Relaxed point defects in NiPtSi2 (P21/m)

Each is one defect in a periodic cell, named by the atoms that it adds and removes. Nearby atoms may have rearranged, and its site needn't be the most stable one. Unless it was free, the lattice is the bulk crystal's, which may come from another functional.

One interstitial F atom (FNi16Pt16Si32), relaxed in r2SCAN with the lattice free:
65
Lattice="-5.2759 -7.0368 -5.9007 5.2759 -7.0368 5.9007 -5.3546 7.0368 5.8805" pbc="T T T"
Ni -5.349 -6.427 -4.23
Si -3.72 -7.91 -3.434
Si -3.151 -4.382 -3.432
F -4.818 -4.382 -3.334
Ni -5.411 -4.382 -1.371
Pt -2.676 -7.893 -1.184
Pt -2.642 -4.382 -1.158
Si -4.461 -6.185 -0.436
Si -4.461 -2.579 -0.436
Si -0.904 -11.419 0.382
Si -0.878 -7.797 0.395
Si -0.878 -0.967 0.395
Si -0.833 -4.382 0.492
Si -6.152 -0.883 0.473
Si -6.229 -4.382 0.653
Pt -7.946 0.843 1.143
Pt -2.668 -9.689 1.18
Pt -2.657 -6.132 1.178
Pt -7.986 -2.622 1.172
Pt -2.657 -2.632 1.178
Pt -2.668 0.925 1.18
Ni -0.074 -9.373 1.671
Ni 0.001 -6.128 1.802
Ni 0.001 -2.635 1.802
Ni -5.291 0.9 1.787
Ni -5.297 -6.17 1.865
Ni -5.297 -2.594 1.865
Si 1.542 -4.382 2.448
Si -3.718 -7.913 2.462
Si 1.556 -7.891 2.467
Si -3.756 -4.382 2.458
Si -3.718 -0.851 2.462
Si -3.737 2.655 2.472
Si -1.6 -6.133 3.426
Si -6.933 -2.616 3.422
Si -1.6 -2.631 3.426
Si -6.862 0.852 3.439
Si -1.6 -9.618 3.453
Si -1.6 0.854 3.453
Ni -5.365 -4.382 4.038
Ni -5.359 -0.878 4.037
Ni -0.051 -7.895 4.081
Ni -0.059 -4.382 4.07
Ni -0.051 -0.869 4.081
Ni -5.358 2.655 4.063
Pt -2.688 -7.882 4.717
Pt 2.6 -7.907 4.717
Pt -2.692 -4.382 4.711
Pt 2.59 -4.382 4.688
Pt -2.688 -0.881 4.717
Pt -2.704 2.655 4.703
Si -4.503 -6.136 5.404
Si 0.823 -6.143 5.405
Si -4.503 -2.628 5.404
Si 0.823 -2.62 5.405
Si -4.472 0.898 5.375
Si -4.472 4.412 5.375
Si -0.868 -4.382 6.331
Si -0.876 -0.844 6.373
Pt -2.671 -2.57 7.044
Pt -2.71 0.895 7.073
Ni -0.016 -2.627 7.688
Si -1.587 -2.579 9.34
Si -1.657 0.889 9.323
Ni -0.083 -0.849 9.937
